Relaxed structures: Pd3Ge

In Pd3Ge, one Pd atom in 24 (13-fold site) was replaced by Li, Cu or Ag. All runs used one cell of 32 atoms, in which the atoms and the lattice relaxed.

Pd3Ge (I4/mcm), relaxed in r2SCAN:
{"group": "I4/mcm", "cell": {"a": 5.441, "c": 8.042}, "sites": [["Ge", "4b", 0, 0.5, 0.25], ["Pd", "4a", 0, 0, 0.25], ["Pd", "8h", 0.1897, 0.3103, 0.5]]}

Pd3Ge (I4/mcm), relaxed in PBEsol:
{"group": "I4/mcm", "cell": {"a": 5.396, "c": 7.993}, "sites": [["Ge", "4b", 0, 0.5, 0.25], ["Pd", "4a", 0, 0, 0.25], ["Pd", "8h", 0.1928, 0.3072, 0.5]]}

Pd3Ge (I4/mcm), relaxed in HSE06:
{"group": "I4/mcm", "cell": {"a": 5.437, "c": 8.018}, "sites": [["Ge", "4b", 0, 0.5, 0.25], ["Pd", "4a", 0, 0, 0.25], ["Pd", "8h", 0.189, 0.311, 0.5]]}

Li substituting for Pd (13-fold site) in Pd3Ge (I4/mcm), 1 in 24, relaxed in r2SCAN:
{"group": "Imm2", "cell": {"a": 7.65, "b": 16.124, "c": 7.688}, "sites": [["Ge", "4d", 0, 0.127, 0.5006], ["Ge", "4d", 0, 0.1287, 0.0035], ["Ge", "4d", 0, 0.3772, 0.0016], ["Ge", "4d", 0, 0.3772, 0.5014], ["Li", "2a", 0, 0, 0.7888], ["Pd", "2a", 0, 0, 0.1811], ["Pd", "2b", 0, 0.5, 0.1916], ["Pd", "2b", 0, 0.5, 0.8074], ["Pd", "4c", 0.1872, 0, 0.499], ["Pd", "4c", 0.1966, 0.5, 0.4956], ["Pd", "4d", 0, 0.2523, 0.312], ["Pd", "4d", 0, 0.2525, 0.6916], ["Pd", "8e", 0.1906, 0.2537, 0.0012], ["Pd", "8e", 0.2383, 0.1241, 0.7563], ["Pd", "8e", 0.2463, 0.1246, 0.2476]]}

Li substituting for Pd (13-fold site) in Pd3Ge (I4/mcm), 1 in 24, relaxed in PBEsol:
{"group": "Imm2", "cell": {"a": 7.576, "b": 16.035, "c": 7.627}, "sites": [["Ge", "4d", 0, 0.1228, 0.4992], ["Ge", "4d", 0, 0.1229, 0.9981], ["Ge", "4d", 0, 0.3725, 0.9965], ["Ge", "4d", 0, 0.3732, 0.5002], ["Li", "2b", 0, 0.5, 0.2128], ["Pd", "2a", 0, 0, 0.1957], ["Pd", "2a", 0, 0, 0.8047], ["Pd", "2b", 0, 0.5, 0.8123], ["Pd", "4c", 0.1903, 0.5, 0.5001], ["Pd", "4c", 0.2006, 0, 0.5045], ["Pd", "4d", 0, 0.2479, 0.3063], ["Pd", "4d", 0, 0.2482, 0.691], ["Pd", "8e", 0.1928, 0.2471, 0.9991], ["Pd", "8e", 0.2401, 0.3756, 0.245], ["Pd", "8e", 0.2476, 0.3754, 0.7516]]}

Li substituting for Pd (13-fold site) in Pd3Ge (I4/mcm), 1 in 24, relaxed in HSE06:
{"group": "Imm2", "cell": {"a": 7.639, "b": 16.075, "c": 7.69}, "sites": [["Ge", "4d", 0, 0.1281, 0.4986], ["Ge", "4d", 0, 0.1297, 0.0063], ["Ge", "4d", 0, 0.3775, 0.0029], ["Ge", "4d", 0, 0.3778, 0.5016], ["Li", "2a", 0, 0, 0.7896], ["Pd", "2a", 0, 0, 0.1804], ["Pd", "2b", 0, 0.5, 0.1916], ["Pd", "2b", 0, 0.5, 0.8084], ["Pd", "4c", 0.186, 0, 0.4991], ["Pd", "4c", 0.1964, 0.5, 0.4957], ["Pd", "4d", 0, 0.2533, 0.6905], ["Pd", "4d", 0, 0.2539, 0.3116], ["Pd", "8e", 0.1904, 0.2545, 0.0006], ["Pd", "8e", 0.2343, 0.1238, 0.7568], ["Pd", "8e", 0.2451, 0.1247, 0.2469]]}

Cu substituting for Pd (13-fold site) in Pd3Ge (I4/mcm), 1 in 24, relaxed in r2SCAN:
{"group": "Imm2", "cell": {"a": 7.649, "b": 16.083, "c": 7.697}, "sites": [["Cu", "2b", 0, 0.5, 0.1966], ["Ge", "4d", 0, 0.1225, 0.4976], ["Ge", "4d", 0, 0.1238, 0.9993], ["Ge", "4d", 0, 0.3717, 0.504], ["Ge", "4d", 0, 0.3737, 0.0002], ["Pd", "2a", 0, 0, 0.1917], ["Pd", "2a", 0, 0, 0.8092], ["Pd", "2b", 0, 0.5, 0.8144], ["Pd", "4c", 0.1857, 0.5, 0.4978], ["Pd", "4c", 0.1965, 0, 0.5035], ["Pd", "4d", 0, 0.245, 0.6902], ["Pd", "4d", 0, 0.2473, 0.3091], ["Pd", "8e", 0.1906, 0.2478, 0.9992], ["Pd", "8e", 0.2369, 0.3767, 0.2466], ["Pd", "8e", 0.2454, 0.3751, 0.7504]]}

Cu substituting for Pd (13-fold site) in Pd3Ge (I4/mcm), 1 in 24, relaxed in PBEsol:
{"group": "Imm2", "cell": {"a": 7.575, "b": 15.996, "c": 7.637}, "sites": [["Cu", "2b", 0, 0.5, 0.2], ["Ge", "4d", 0, 0.1228, 0.4984], ["Ge", "4d", 0, 0.1237, 0.9989], ["Ge", "4d", 0, 0.372, 0.5038], ["Ge", "4d", 0, 0.3745, 0.9997], ["Pd", "2a", 0, 0, 0.1949], ["Pd", "2a", 0, 0, 0.8054], ["Pd", "2b", 0, 0.5, 0.8086], ["Pd", "4c", 0.189, 0.5, 0.4975], ["Pd", "4c", 0.2001, 0, 0.5035], ["Pd", "4d", 0, 0.2459, 0.6929], ["Pd", "4d", 0, 0.2478, 0.3066], ["Pd", "8e", 0.1929, 0.2483, 0.9995], ["Pd", "8e", 0.2391, 0.3764, 0.2473], ["Pd", "8e", 0.2468, 0.3751, 0.7503]]}

Cu substituting for Pd (13-fold site) in Pd3Ge (I4/mcm), 1 in 24, relaxed in HSE06:
{"group": "Imm2", "cell": {"a": 7.646, "b": 16.045, "c": 7.692}, "sites": [["Cu", "2a", 0, 0, 0.8034], ["Ge", "4d", 0, 0.1277, 0.0024], ["Ge", "4d", 0, 0.1285, 0.4959], ["Ge", "4d", 0, 0.3766, 0.0014], ["Ge", "4d", 0, 0.3776, 0.5023], ["Pd", "2a", 0, 0, 0.1834], ["Pd", "2b", 0, 0.5, 0.1905], ["Pd", "2b", 0, 0.5, 0.8091], ["Pd", "4c", 0.1851, 0, 0.5013], ["Pd", "4c", 0.1953, 0.5, 0.4967], ["Pd", "4d", 0, 0.253, 0.6901], ["Pd", "4d", 0, 0.2552, 0.3102], ["Pd", "8e", 0.1904, 0.2531, 0.0005], ["Pd", "8e", 0.2357, 0.1234, 0.7542], ["Pd", "8e", 0.2449, 0.1249, 0.2485]]}

Ag substituting for Pd (13-fold site) in Pd3Ge (I4/mcm), 1 in 24, relaxed in r2SCAN:
{"group": "Imm2", "cell": {"a": 7.688, "b": 16.161, "c": 7.712}, "sites": [["Ag", "2b", 0, 0.5, 0.1943], ["Ge", "4d", 0, 0.1234, 0.997], ["Ge", "4d", 0, 0.125, 0.5002], ["Ge", "4d", 0, 0.3686, 0.9867], ["Ge", "4d", 0, 0.3736, 0.5023], ["Pd", "2a", 0, 0, 0.1897], ["Pd", "2a", 0, 0, 0.8089], ["Pd", "2b", 0, 0.5, 0.8165], ["Pd", "4c", 0.1884, 0.5, 0.5031], ["Pd", "4c", 0.1894, 0, 0.5007], ["Pd", "4d", 0, 0.2498, 0.6918], ["Pd", "4d", 0, 0.2498, 0.3102], ["Pd", "8e", 0.1918, 0.2467, 0.0015], ["Pd", "8e", 0.2477, 0.3748, 0.2468], ["Pd", "8e", 0.2498, 0.1248, 0.2534]]}

Ag substituting for Pd (13-fold site) in Pd3Ge (I4/mcm), 1 in 24, relaxed in PBEsol:
{"group": "Imm2", "cell": {"a": 7.619, "b": 16.068, "c": 7.644}, "sites": [["Ag", "2a", 0, 0, 0.8042], ["Ge", "4d", 0, 0.1265, 0.4971], ["Ge", "4d", 0, 0.1306, 0.0113], ["Ge", "4d", 0, 0.3748, 0.4997], ["Ge", "4d", 0, 0.3762, 0.0024], ["Pd", "2a", 0, 0, 0.1875], ["Pd", "2b", 0, 0.5, 0.1934], ["Pd", "2b", 0, 0.5, 0.8078], ["Pd", "4c", 0.191, 0, 0.4975], ["Pd", "4c", 0.1919, 0.5, 0.4995], ["Pd", "4d", 0, 0.2501, 0.6933], ["Pd", "4d", 0, 0.2504, 0.305], ["Pd", "8e", 0.1949, 0.2527, 0.9987], ["Pd", "8e", 0.2479, 0.1251, 0.7527], ["Pd", "8e", 0.2496, 0.3752, 0.7475]]}

Ag substituting for Pd (13-fold site) in Pd3Ge (I4/mcm), 1 in 24, relaxed in HSE06:
{"group": "Imm2", "cell": {"a": 7.685, "b": 16.11, "c": 7.709}, "sites": [["Ag", "2a", 0, 0, 0.8061], ["Ge", "4d", 0, 0.1265, 0.4974], ["Ge", "4d", 0, 0.1319, 0.0153], ["Ge", "4d", 0, 0.3752, 0.4998], ["Ge", "4d", 0, 0.3768, 0.0035], ["Pd", "2a", 0, 0, 0.1828], ["Pd", "2b", 0, 0.5, 0.1906], ["Pd", "2b", 0, 0.5, 0.8109], ["Pd", "4c", 0.1877, 0, 0.4968], ["Pd", "4c", 0.1889, 0.5, 0.4992], ["Pd", "4d", 0, 0.2503, 0.6889], ["Pd", "4d", 0, 0.2503, 0.3087], ["Pd", "8e", 0.1912, 0.2535, 0.9982], ["Pd", "8e", 0.2474, 0.1252, 0.7533], ["Pd", "8e", 0.2499, 0.3752, 0.7461]]}
